Relaxed structures from a DFT study of Te on Ge's site at the coherent twin boundary on (111) in Ge (Fd-3m)

They can include metastable forms, forms that only their symmetry keeps from distorting, and reference structures, such as a clean host or a free molecule. Many lattices were held, and may come from another functional. Learned potentials proposed many of the starting structures, and made any amorphous part.

A periodic cell with the fault and a point defect at one site (239 Ge and 1 Te atoms), relaxed in r2SCAN:
240
Lattice="12.0491 -6.9566 0 0 13.9131 0 0 0 32.8123" pbc="T T T"
Ge 10.018 -3.47 2.418
Ge 4.025 -0.012 2.444
Ge 8.034 -0.001 2.436
Ge 12.043 0 2.438
Ge 2.004 3.49 2.445
Ge 6.038 3.484 2.424
Ge 10.039 3.472 2.438
Ge 12.035 6.948 2.448
Ge 4.018 6.955 2.436
Ge 8.027 6.955 2.438
Ge 2.005 10.41 2.42
Ge 6.022 10.427 2.439
Ge 12.026 -4.626 3.22
Ge 4.028 2.324 3.222
Ge 2.007 12.728 3.22
Ge 6.034 -1.168 3.26
Ge 10.039 -1.16 3.263
Ge 8.032 2.315 3.263
Ge 12.046 2.317 3.265
Ge 2.007 5.808 3.26
Ge 6.022 5.796 3.264
Ge 10.029 5.788 3.261
Ge 4.016 9.271 3.263
Ge 8.031 9.271 3.264
Ge 11.811 -4.493 5.649
Ge 6.032 -1.169 5.716
Ge 10.015 -1.137 5.719
Ge 8.053 2.325 5.719
Ge 12.04 2.293 5.722
Ge 4.238 2.444 5.657
Ge 2.005 5.805 5.715
Ge 6.04 5.809 5.72
Ge 10.036 5.793 5.716
Ge 4.024 9.241 5.719
Ge 8.006 9.277 5.722
Ge 2.017 12.478 5.651
Ge 8.039 -2.325 6.549
Ge 2.008 8.121 6.549
Ge 12.02 -2.252 6.563
Ge 6.084 1.14 6.566
Te 1.997 1.155 6.578
Ge 10.03 1.16 6.559
Ge 8.027 4.633 6.55
Ge 12.009 4.589 6.563
Ge 4.03 4.695 6.565
Ge 6.02 8.105 6.56
Ge 9.978 8.103 6.563
Ge 4.061 11.536 6.564
Ge 8.038 -2.32 9.028
Ge 12.04 -2.306 9.034
Ge 6.044 1.155 9.037
Ge 10.04 1.16 9.034
Ge 8.032 4.635 9.028
Ge 12.042 4.624 9.035
Ge 4.024 4.653 9.038
Ge 2.012 8.117 9.028
Ge 6.026 8.111 9.034
Ge 10.027 8.114 9.034
Ge 4.025 11.577 9.036
Ge 2.018 1.163 9.348
Ge 12.006 -4.613 9.882
Ge 6.029 -1.166 9.854
Ge 10.033 -1.153 9.861
Ge 4.071 2.348 9.887
Ge 8.043 2.322 9.863
Ge 2.006 5.8 9.853
Ge 6.035 5.801 9.863
Ge 10.037 5.793 9.853
Ge 0.001 9.264 9.859
Ge 4.02 9.262 9.862
Ge 8.024 9.278 9.859
Ge 2.01 12.7 9.883
Ge 8.034 -4.635 12.314
Ge 12.042 -4.63 12.335
Ge 6.031 -1.161 12.31
Ge 10.042 -1.156 12.315
Ge 4.037 2.328 12.339
Ge 8.041 2.322 12.317
Ge 2.012 5.799 12.31
Ge 6.034 5.8 12.317
Ge 10.045 5.797 12.309
Ge 0.004 9.272 12.314
Ge 4.022 9.272 12.316
Ge 2.014 12.739 12.335
Ge 6.027 -3.479 13.129
Ge 10.031 -3.47 13.144
Ge 0.003 -0.001 13.126
Ge 4.022 -0.001 13.127
Ge 8.036 0.002 13.129
Ge 2.013 3.48 13.127
Ge 6.044 3.488 13.149
Ge 10.047 3.478 13.128
Ge 0.003 6.955 13.129
Ge 4.021 6.954 13.129
Ge 8.039 6.959 13.129
Ge 2.012 10.417 13.145
Ge 6.028 -3.478 15.586
Ge 10.04 -3.475 15.597
Ge 0.003 -0.001 15.585
Ge 4.021 -0.001 15.585
Ge 8.035 0 15.586
Ge 2.013 3.479 15.586
Ge 6.035 3.482 15.6
Ge 10.046 3.479 15.586
Ge 0.003 6.955 15.586
Ge 4.02 6.955 15.586
Ge 8.038 6.957 15.586
Ge 2.012 10.428 15.598
Ge 10.044 -5.797 16.404
Ge 4.02 -2.32 16.404
Ge 8.031 -2.317 16.409
Ge 2.011 1.158 16.4
Ge 6.028 1.159 16.405
Ge 10.044 1.159 16.401
Ge 0.003 4.637 16.404
Ge 4.02 4.638 16.405
Ge 8.042 4.64 16.41
Ge 2.011 8.11 16.409
Ge 6.028 8.115 16.401
Ge 0.003 11.593 16.404
Ge 10.043 -5.799 18.86
Ge 4.019 -2.319 18.86
Ge 8.032 -2.319 18.864
Ge 2.011 1.158 18.858
Ge 6.027 1.157 18.86
Ge 10.043 1.158 18.858
Ge 0.003 4.636 18.86
Ge 4.018 4.637 18.861
Ge 8.038 4.638 18.864
Ge 2.011 8.112 18.864
Ge 6.027 8.115 18.858
Ge 0.002 11.594 18.86
Ge 8.034 -4.639 19.675
Ge 2.01 -1.161 19.674
Ge 6.024 -1.161 19.68
Ge 10.042 -1.161 19.675
Ge 0.002 2.317 19.675
Ge 4.018 2.317 19.674
Ge 8.034 2.317 19.674
Ge 2.009 5.794 19.68
Ge 6.026 5.796 19.674
Ge 10.044 5.796 19.68
Ge 0.002 9.274 19.675
Ge 4.018 9.274 19.674
Ge 2.009 -1.161 22.127
Ge 6.024 -1.161 22.133
Ge 10.042 -1.161 22.128
Ge 0.001 2.317 22.128
Ge 4.017 2.317 22.128
Ge 8.034 2.316 22.128
Ge 2.009 5.794 22.133
Ge 6.026 5.796 22.128
Ge 10.043 5.796 22.133
Ge 0.001 9.274 22.129
Ge 4.018 9.274 22.128
Ge 8.034 9.273 22.13
Ge 10.041 -3.481 22.949
Ge 4.014 -0.001 22.949
Ge 8.034 -0.003 22.949
Ge 2.008 3.473 22.949
Ge 6.024 3.476 22.947
Ge 10.04 3.475 22.949
Ge -0.001 6.955 22.949
Ge 4.017 6.955 22.948
Ge 8.032 6.954 22.95
Ge 2.009 10.433 22.948
Ge 6.025 10.431 22.95
Ge 0.002 -0.001 22.95
Ge 10.041 -3.481 25.427
Ge 4.013 -0.002 25.424
Ge 8.033 -0.003 25.425
Ge 12.047 -0.002 25.425
Ge 2.007 3.473 25.424
Ge 6.024 3.476 25.425
Ge 10.04 3.475 25.425
Ge 4.016 6.954 25.424
Ge 8.031 6.954 25.426
Ge 2.008 10.433 25.425
Ge 6.024 10.431 25.426
Ge 0.001 13.911 25.426
Ge 6.023 -1.161 26.24
Ge 10.041 -1.162 26.246
Ge 0 2.316 26.248
Ge 4.016 2.316 26.246
Ge 8.032 2.316 26.245
Ge 2.008 5.793 26.24
Ge 6.024 5.795 26.245
Ge 10.041 5.795 26.242
Ge 0 9.274 26.245
Ge 4.016 9.273 26.246
Ge 8.033 9.272 26.246
Ge 2.008 12.752 26.247
Ge 12.046 -4.642 28.703
Ge 6.019 -1.162 28.693
Ge 10.038 -1.164 28.701
Ge 4.013 2.315 28.701
Ge 8.029 2.315 28.7
Ge 12.047 2.316 28.7
Ge 2.005 5.79 28.692
Ge 6.021 5.793 28.7
Ge 10.04 5.794 28.695
Ge 4.013 9.271 28.7
Ge 8.031 9.272 28.701
Ge 2.005 12.749 28.703
Ge 8.025 -2.32 29.509
Ge 2.006 1.156 29.52
Ge 6.022 1.155 29.516
Ge 10.039 1.156 29.515
Ge -0.001 4.635 29.516
Ge 4.012 4.634 29.516
Ge 8.034 4.636 29.511
Ge 12.046 4.635 29.517
Ge 2.005 8.107 29.509
Ge 6.022 8.113 29.515
Ge 10.039 8.111 29.517
Ge 4.016 11.591 29.517
Ge 8.022 -2.316 31.963
Ge 12.046 -2.32 31.973
Ge 2.006 1.157 31.979
Ge 6.023 1.156 31.973
Ge 10.04 1.157 31.972
Ge 4.014 4.636 31.973
Ge 8.037 4.639 31.966
Ge 12.047 4.634 31.974
Ge 2.006 8.104 31.963
Ge 6.024 8.114 31.972
Ge 10.038 8.113 31.974
Ge 4.015 11.59 31.973
Ge 10.029 -3.475 32.774
Ge 4.016 -0.003 32.793
Ge 8.031 -0.001 32.789
Ge 12.047 -0.002 32.79
Ge 2.006 3.477 32.793
Ge 6.029 3.479 32.778
Ge 10.04 3.476 32.791
Ge 4.016 6.954 32.789
Ge 8.031 6.955 32.791
Ge 12.047 6.954 32.796
Ge 2.006 10.421 32.775
Ge 6.023 10.432 32.791

A periodic cell with the fault and a point defect at one site (239 Ge and 1 Te atoms), relaxed in r2SCAN:
240
Lattice="12.0491 -6.9566 0 0 13.9131 0 0 0 32.8123" pbc="T T T"
Ge 12.02 -6.91 2.438
Ge 10.041 -3.478 2.432
Ge 4.026 -0.006 2.44
Ge 8.037 0.003 2.439
Ge 12.043 -0.002 2.443
Ge 1.953 3.48 2.438
Ge 6.035 3.488 2.426
Ge 10.042 3.487 2.431
Ge 4.009 6.951 2.431
Ge 8.032 6.962 2.443
Ge 2.005 10.42 2.426
Ge 6.024 10.429 2.438
Ge 3.996 2.338 3.19
Ge 1.983 12.762 3.189
Ge 8.035 -4.632 3.261
Ge 12.016 -4.619 3.336
Ge 6.034 -1.165 3.258
Ge 10.037 -1.164 3.263
Ge 8.044 2.322 3.251
Ge 12.043 2.319 3.257
Ge 2.005 5.796 3.261
Ge 6.022 5.803 3.257
Ge 10.04 5.8 3.261
Ge 4.019 9.265 3.251
Ge 4.268 2.475 5.621
Ge 1.995 12.458 5.62
Ge 8.044 -4.643 5.717
Ge 6.024 -1.163 5.714
Ge 10.049 -1.167 5.719
Ge 8.127 2.331 5.704
Ge 1.949 5.791 5.718
Ge 6.044 5.792 5.716
Ge 10.014 5.846 5.719
Ge 4.052 9.184 5.705
Ge 0.016 9.259 5.716
Ge 0.207 2.199 5.796
Ge 10.095 -5.736 6.502
Ge 12.02 -2.397 6.503
Ge 8.036 -2.322 6.527
Ge 10.082 1.142 6.543
Ge 6.146 1.171 6.525
Ge 8.045 4.635 6.541
Ge 2.017 8.102 6.541
Ge 6.063 8.091 6.544
Ge 4.063 11.481 6.524
Ge 11.97 4.613 6.559
Ge 3.997 4.716 6.559
Te 2.78 0.713 6.896
Ge 8.028 -2.318 9.007
Ge 12.033 -2.286 8.979
Ge 6.021 1.162 9.006
Ge 10.034 1.169 9.019
Ge 8.028 4.64 9.018
Ge 12.031 4.639 9.038
Ge 4.005 4.651 9.037
Ge 2.002 8.117 9.019
Ge 6.013 8.116 9.019
Ge 10.003 8.113 8.979
Ge 4.011 11.594 9.005
Ge 1.978 1.176 9.338
Ge 11.95 -4.583 9.849
Ge 6.018 -1.158 9.826
Ge 10.029 -1.151 9.836
Ge 8.024 2.325 9.844
Ge 12.043 2.315 9.847
Ge 1.988 5.802 9.845
Ge 6.023 5.801 9.847
Ge 10.025 5.81 9.845
Ge 4.005 9.277 9.843
Ge 8.018 9.278 9.837
Ge 4.059 2.347 9.911
Ge 2.003 12.699 9.911
Ge 8.03 -4.634 12.294
Ge 12.036 -4.63 12.313
Ge 6.021 -1.158 12.288
Ge 10.036 -1.159 12.294
Ge 8.037 2.321 12.301
Ge 12.048 2.318 12.304
Ge 2.002 5.801 12.301
Ge 6.024 5.799 12.304
Ge 10.033 5.8 12.301
Ge 4.017 9.271 12.3
Ge 4.037 2.335 12.356
Ge 2.003 12.728 12.357
Ge 6.022 -3.476 13.114
Ge 10.029 -3.472 13.13
Ge 4.019 -0.002 13.129
Ge 8.028 0 13.114
Ge 12.04 -0.001 13.12
Ge 2.001 3.485 13.124
Ge 6.046 3.49 13.148
Ge 10.041 3.481 13.121
Ge 4.013 6.954 13.121
Ge 8.028 6.963 13.121
Ge 12.038 6.958 13.124
Ge 2.009 10.409 13.148
Ge 12.045 -6.954 15.582
Ge 6.023 -3.476 15.574
Ge 10.035 -3.474 15.586
Ge 4.018 0 15.585
Ge 8.03 0.001 15.574
Ge 12.045 0 15.579
Ge 2.004 3.481 15.582
Ge 6.032 3.485 15.598
Ge 10.041 3.481 15.579
Ge 4.014 6.957 15.579
Ge 8.031 6.96 15.579
Ge 2.007 10.426 15.598
Ge 10.036 -5.794 16.4
Ge 8.026 -2.315 16.4
Ge 12.044 -2.317 16.4
Ge 2.006 1.16 16.397
Ge 6.025 1.16 16.401
Ge 10.037 1.161 16.395
Ge 4.014 4.639 16.399
Ge 8.038 4.644 16.406
Ge 12.047 4.639 16.399
Ge 2.004 8.108 16.406
Ge 6.021 8.119 16.395
Ge 4.016 11.593 16.401
Ge 10.038 -5.794 18.857
Ge 4.016 -2.318 18.858
Ge 8.029 -2.316 18.857
Ge 12.046 -2.317 18.857
Ge 2.006 1.161 18.854
Ge 6.024 1.161 18.858
Ge 10.038 1.161 18.853
Ge 4.014 4.64 18.856
Ge 8.034 4.642 18.861
Ge 12.047 4.64 18.856
Ge 2.005 8.113 18.861
Ge 6.022 8.119 18.854
Ge 8.029 -4.635 19.672
Ge 12.046 -4.636 19.672
Ge 2.006 -1.158 19.671
Ge 6.021 -1.157 19.675
Ge 10.037 -1.157 19.672
Ge 4.014 2.321 19.671
Ge 8.031 2.321 19.673
Ge 12.045 2.32 19.672
Ge 2.005 5.796 19.677
Ge 6.022 5.8 19.671
Ge 10.04 5.801 19.677
Ge 4.013 9.276 19.673
Ge 8.03 -4.635 22.127
Ge 12.047 -4.635 22.126
Ge 2.006 -1.157 22.126
Ge 6.023 -1.156 22.129
Ge 10.039 -1.156 22.127
Ge 4.014 2.322 22.125
Ge 8.031 2.322 22.127
Ge 12.047 2.322 22.127
Ge 2.006 5.799 22.13
Ge 6.022 5.801 22.126
Ge 10.04 5.801 22.13
Ge 4.014 9.278 22.127
Ge 12.047 -6.953 22.948
Ge 6.021 -3.476 22.948
Ge 10.038 -3.476 22.947
Ge 4.012 0.003 22.945
Ge 8.03 0.003 22.948
Ge 12.046 0.003 22.948
Ge 2.005 3.48 22.949
Ge 6.021 3.481 22.947
Ge 10.038 3.481 22.948
Ge 4.013 6.959 22.948
Ge 8.029 6.959 22.947
Ge 2.005 10.437 22.947
Ge 12.046 -6.953 25.425
Ge 6.02 -3.475 25.425
Ge 10.037 -3.475 25.425
Ge 4.011 0.004 25.422
Ge 8.028 0.004 25.425
Ge 12.045 0.003 25.425
Ge 2.004 3.481 25.426
Ge 6.02 3.481 25.425
Ge 10.037 3.481 25.426
Ge 4.012 6.96 25.426
Ge 8.028 6.96 25.425
Ge 2.004 10.438 25.425
Ge 8.029 -4.634 26.245
Ge 12.046 -4.634 26.247
Ge 2.005 -1.155 26.245
Ge 6.019 -1.154 26.242
Ge 10.037 -1.155 26.245
Ge 4.013 2.322 26.245
Ge 8.029 2.323 26.246
Ge 12.046 2.323 26.246
Ge 2.005 5.8 26.245
Ge 6.021 5.801 26.246
Ge 10.038 5.801 26.244
Ge 4.013 9.279 26.247
Ge 8.026 -4.633 28.699
Ge 12.043 -4.634 28.702
Ge 2.003 -1.155 28.7
Ge 6.016 -1.154 28.695
Ge 10.034 -1.156 28.699
Ge 4.011 2.322 28.7
Ge 8.027 2.323 28.701
Ge 12.043 2.323 28.701
Ge 2.002 5.799 28.699
Ge 6.018 5.801 28.701
Ge 10.037 5.802 28.698
Ge 4.011 9.279 28.702
Ge 10.034 -5.792 29.516
Ge 4.011 -2.313 29.517
Ge 8.023 -2.312 29.511
Ge 12.043 -2.314 29.516
Ge 2.003 1.163 29.519
Ge 6.019 1.163 29.517
Ge 10.036 1.163 29.518
Ge 4.011 4.64 29.516
Ge 8.03 4.643 29.514
Ge 12.045 4.643 29.516
Ge 2.003 8.118 29.514
Ge 6.02 8.12 29.518
Ge 10.032 -5.788 31.972
Ge 4.012 -2.316 31.975
Ge 8.024 -2.314 31.966
Ge 12.038 -2.316 31.973
Ge 1.998 1.165 31.977
Ge 6.021 1.161 31.975
Ge 10.036 1.163 31.976
Ge 4.008 4.637 31.973
Ge 8.033 4.646 31.971
Ge 12.046 4.645 31.973
Ge 2.001 8.112 31.971
Ge 6.019 8.119 31.976
Ge 12.039 -6.949 32.794
Ge 6.021 -3.474 32.792
Ge 10.028 -3.47 32.79
Ge 4.009 0.005 32.792
Ge 8.028 0.002 32.793
Ge 12.043 0.002 32.796
Ge 1.997 3.484 32.794
Ge 6.026 3.484 32.781
Ge 10.041 3.484 32.787
Ge 4.012 6.955 32.787
Ge 8.029 6.962 32.795
Ge 2.004 10.431 32.781

A periodic cell with the fault and a point defect at one site (239 Ge and 1 Te atoms), relaxed in r2SCAN:
240
Lattice="12.0491 -6.9566 0 0 13.9131 0 0 0 32.8123" pbc="T T T"
Ge 10.036 -3.48 2.439
Ge 4.018 -0.03 2.427
Ge 8.041 -0.007 2.442
Ge 12.046 -0.004 2.434
Ge 1.983 3.494 2.426
Ge 6.077 3.508 2.42
Ge 10.055 3.482 2.44
Ge 4.015 6.966 2.442
Ge 8.044 6.966 2.44
Ge 12.046 6.954 2.446
Ge 2.005 10.43 2.439
Ge 6.02 10.433 2.434
Ge 4.045 2.335 3.101
Ge 8.022 -4.631 3.263
Ge 12.043 -4.639 3.262
Ge 6.034 -1.163 3.261
Ge 10.046 -1.167 3.269
Ge 8.055 2.313 3.253
Ge 2.01 5.806 3.261
Ge 6.031 5.818 3.253
Ge 10.04 5.796 3.277
Ge 0.001 9.262 3.263
Ge 4.013 9.283 3.269
Ge 2.004 12.748 3.262
Ge 12.007 -4.605 5.708
Ge 6.022 -1.19 5.718
Ge 10.022 -1.181 5.726
Ge 8.073 2.348 5.706
Ge 12.009 2.261 5.718
Ge 1.982 5.809 5.718
Ge 6.071 5.817 5.706
Ge 10.066 5.811 5.736
Ge 3.989 9.269 5.726
Ge 7.963 9.269 5.718
Ge 2.016 12.7 5.708
Te 3.852 2.225 5.777
Ge 9.99 -5.76 6.519
Ge 0.008 11.531 6.519
Ge 8.024 -2.338 6.553
Ge 12.038 -2.313 6.565
Ge 6.161 1.106 6.586
Ge 10.023 1.119 6.554
Ge 8.058 4.652 6.554
Ge 4.04 4.781 6.585
Ge 1.987 8.117 6.553
Ge 5.981 8.12 6.554
Ge 4.017 11.58 6.565
Ge 0.982 0.567 6.997
Ge 10.076 -5.789 8.997
Ge 4.014 -2.312 9.045
Ge 8.04 -2.32 9.029
Ge 10.059 1.159 9.031
Ge 0.005 4.632 9.045
Ge 8.048 4.647 9.031
Ge 2.01 8.123 9.029
Ge 6.034 8.132 9.031
Ge 0.025 11.62 8.997
Ge 2.012 1.161 9.086
Ge 6.054 1.163 9.058
Ge 4.035 4.661 9.058
Ge 8.059 -4.642 9.84
Ge 10.045 -1.157 9.849
Ge 4.04 2.332 9.843
Ge 10.064 5.81 9.826
Ge 0.01 9.3 9.84
Ge 4.021 9.277 9.849
Ge 2.015 -1.154 9.897
Ge 6.033 -1.167 9.852
Ge 0.008 2.321 9.897
Ge 8.06 2.329 9.853
Ge 2.006 5.808 9.851
Ge 6.047 5.816 9.853
Ge 8.035 -4.633 12.299
Ge 12.036 -4.624 12.338
Ge 6.03 -1.156 12.309
Ge 10.043 -1.158 12.307
Ge 4.03 2.327 12.308
Ge 8.042 2.326 12.31
Ge 2.014 5.801 12.309
Ge 6.035 5.802 12.311
Ge 10.051 5.803 12.289
Ge 0.005 9.275 12.299
Ge 4.018 9.277 12.307
Ge 2.013 12.736 12.338
Ge 6.028 -3.478 13.122
Ge 10.03 -3.471 13.142
Ge 0.003 0.002 13.128
Ge 4.02 0.003 13.124
Ge 8.038 0.005 13.123
Ge 2.013 3.481 13.124
Ge 6.033 3.484 13.131
Ge 10.051 3.486 13.119
Ge 0.002 6.959 13.122
Ge 4.023 6.959 13.124
Ge 8.045 6.961 13.119
Ge 2.009 10.422 13.142
Ge 6.026 -3.476 15.581
Ge 10.035 -3.472 15.594
Ge -0.001 0 15.584
Ge 4.021 0.005 15.581
Ge 8.034 0.003 15.582
Ge 2.014 3.481 15.581
Ge 6.032 3.484 15.587
Ge 10.045 3.482 15.578
Ge 0.002 6.958 15.581
Ge 4.02 6.957 15.582
Ge 8.038 6.959 15.578
Ge 2.01 10.427 15.594
Ge 10.042 -5.795 16.402
Ge 4.018 -2.317 16.398
Ge 8.028 -2.314 16.406
Ge 2.009 1.161 16.396
Ge 6.027 1.163 16.401
Ge 10.043 1.162 16.397
Ge 0.002 4.639 16.398
Ge 4.02 4.639 16.401
Ge 8.039 4.642 16.402
Ge 2.01 8.111 16.406
Ge 6.028 8.117 16.397
Ge 0.002 11.594 16.402
Ge 10.041 -5.796 18.858
Ge 4.018 -2.317 18.855
Ge 8.03 -2.315 18.861
Ge 2.01 1.161 18.854
Ge 6.027 1.162 18.858
Ge 10.042 1.161 18.855
Ge 0.001 4.639 18.856
Ge 4.019 4.639 18.858
Ge 8.036 4.641 18.858
Ge 2.009 8.113 18.862
Ge 6.026 8.117 18.855
Ge 0 11.595 18.858
Ge 8.032 -4.636 19.674
Ge 2.009 -1.158 19.671
Ge 6.022 -1.157 19.677
Ge 10.041 -1.158 19.673
Ge 0.001 2.32 19.672
Ge 4.017 2.32 19.672
Ge 8.034 2.321 19.674
Ge 2.009 5.795 19.677
Ge 6.026 5.798 19.674
Ge 10.042 5.799 19.676
Ge 0 9.275 19.674
Ge 4.017 9.276 19.672
Ge 8.033 -4.637 22.128
Ge 2.009 -1.159 22.126
Ge 6.024 -1.158 22.13
Ge 10.041 -1.158 22.127
Ge 0 2.32 22.126
Ge 4.017 2.32 22.127
Ge 8.034 2.32 22.128
Ge 2.009 5.797 22.13
Ge 6.026 5.798 22.128
Ge 10.042 5.798 22.13
Ge 0 9.276 22.128
Ge 4.017 9.276 22.127
Ge 6.024 -3.478 22.949
Ge 10.04 -3.478 22.948
Ge 0.001 0.001 22.946
Ge 4.015 0.001 22.948
Ge 8.032 0.001 22.949
Ge 2.008 3.477 22.948
Ge 6.024 3.478 22.949
Ge 10.041 3.479 22.949
Ge -0.001 6.957 22.949
Ge 4.016 6.956 22.949
Ge 8.032 6.957 22.949
Ge 2.008 10.435 22.947
Ge 6.024 -3.479 25.427
Ge 10.04 -3.478 25.425
Ge 0 0 25.423
Ge 4.015 0.001 25.425
Ge 8.031 0 25.426
Ge 2.008 3.477 25.426
Ge 6.024 3.478 25.427
Ge 10.041 3.478 25.426
Ge -0.001 6.956 25.427
Ge 4.016 6.956 25.426
Ge 8.033 6.957 25.426
Ge 2.008 10.434 25.425
Ge 8.033 -4.637 26.247
Ge 2.008 -1.159 26.245
Ge 6.023 -1.159 26.246
Ge 10.04 -1.159 26.247
Ge 0 2.319 26.245
Ge 4.016 2.319 26.247
Ge 8.034 2.319 26.247
Ge 2.008 5.796 26.246
Ge 6.025 5.798 26.247
Ge 10.043 5.798 26.245
Ge 0 9.276 26.247
Ge 4.016 9.275 26.247
Ge 8.032 -4.638 28.702
Ge 12.048 -4.639 28.699
Ge 6.022 -1.16 28.7
Ge 10.038 -1.16 28.701
Ge 4.016 2.319 28.702
Ge 8.034 2.319 28.701
Ge 2.007 5.795 28.7
Ge 6.025 5.798 28.701
Ge 10.043 5.798 28.698
Ge -0.001 9.275 28.702
Ge 4.015 9.273 28.701
Ge 2.006 12.753 28.699
Ge 10.041 -5.797 29.518
Ge 8.03 -2.318 29.517
Ge 12.047 -2.321 29.514
Ge 2.007 1.159 29.517
Ge 6.026 1.159 29.517
Ge 10.041 1.159 29.519
Ge 4.017 4.639 29.517
Ge 8.036 4.64 29.513
Ge 2.007 8.114 29.517
Ge 6.024 8.116 29.519
Ge 0 11.594 29.518
Ge 4.014 11.594 29.514
Ge 10.042 -5.797 31.976
Ge 8.03 -2.319 31.973
Ge 12.042 -2.322 31.97
Ge 2.004 1.157 31.975
Ge 6.03 1.158 31.974
Ge 10.042 1.159 31.977
Ge 4.018 4.642 31.974
Ge 8.043 4.643 31.968
Ge 2.007 8.113 31.973
Ge 6.025 8.117 31.977
Ge 0.001 11.594 31.976
Ge 4.011 11.589 31.97
Ge 6.02 -3.475 32.79
Ge 10.035 -3.479 32.795
Ge 4.018 -0.001 32.781
Ge 8.036 -0.002 32.796
Ge 2.008 3.48 32.781
Ge 6.034 3.483 32.775
Ge 10.045 3.478 32.795
Ge 0.001 6.95 32.79
Ge 4.017 6.96 32.796
Ge 8.035 6.959 32.795
Ge 12.048 6.955 32.801
Ge 2.004 10.429 32.794
